Relaxed surfaces of SrCa2Sb2 (P-3m1)

Miller indices refer to the conventional cell with roughly a = 5.2 Å, c = 7.5 Å. A slab's termination, or an adsorbate's site, needn't be the most stable one. Unless it was free, the lattice is the bulk crystal's, which may come from another functional.

A (0001) slab (4 Ca, 4 Sb and 2 Sr atoms), relaxed in r2SCAN:
10
Lattice="5.1316 0 0 -2.5658 4.4441 0 0 0 29.0792" pbc="T T F"
Ca 2.566 1.481 7.799
Sb 0 2.963 8.609
Sr 0 0 10.553
Sb 2.566 1.481 12.454
Ca 0 2.963 13.373
Ca 2.566 1.481 15.706
Sb 0 2.963 16.625
Sr 0 0 18.526
Sb 2.566 1.481 20.47
Ca 0 2.963 21.28

A (10-12) slab (20 Ca, 20 Sb and 10 Sr atoms), relaxed in r2SCAN:
50
Lattice="10.2631 0 0 0 11.9603 0 0 0 30.2685" pbc="T T F"
Ca -0.001 4.588 7.93
Sr 0.005 0.628 7.95
Ca 5.132 4.034 8.041
Sb 2.411 2.697 8.124
Sb 7.852 2.684 8.098
Sb 5.139 6.281 10.223
Sb 10.253 6.521 10.341
Ca 2.496 4.682 10.646
Ca 7.767 4.659 10.612
Ca 2.732 0.887 10.688
Ca 7.535 0.878 10.672
Sr 2.674 8.59 10.783
Sr 7.585 8.568 10.828
Sb 0 11.101 10.883
Sb 5.136 10.967 11.182
Sb 7.684 2.945 13.195
Sb 2.581 2.953 13.219
Ca 0.006 1.258 13.368
Ca 5.128 1.209 13.542
Sr 5.152 5.324 13.648
Ca 10.239 9.446 13.641
Sr 10.24 5.354 13.713
Ca 5.158 9.429 13.869
Sb 2.555 7.738 14.052
Sb 7.713 7.732 14.208
Sb 10.247 11.637 16.06
Sb 5.143 11.63 16.217
Ca 2.539 9.939 16.4
Sr 2.545 2.084 16.621
Sr 7.72 2.054 16.555
Ca 7.721 9.922 16.627
Ca 2.57 6.199 16.727
Ca 7.692 6.149 16.901
Sb 5.117 4.455 17.049
Sb 0.013 4.463 17.073
Sb 2.562 8.401 19.086
Sb 7.698 8.267 19.385
Sr 0.113 10.8 19.44
Sr 5.023 10.779 19.486
Ca 5.201 2.726 19.622
Ca 0.162 6.53 19.596
Ca 4.966 6.521 19.581
Ca 10.193 2.749 19.657
Sb 7.707 0.887 19.928
Sb 2.559 1.127 20.046
Sb 5.286 4.711 22.144
Ca 2.566 3.373 22.228
Sb 10.109 4.723 22.171
Ca 7.698 2.82 22.339
Sr 7.692 6.78 22.318
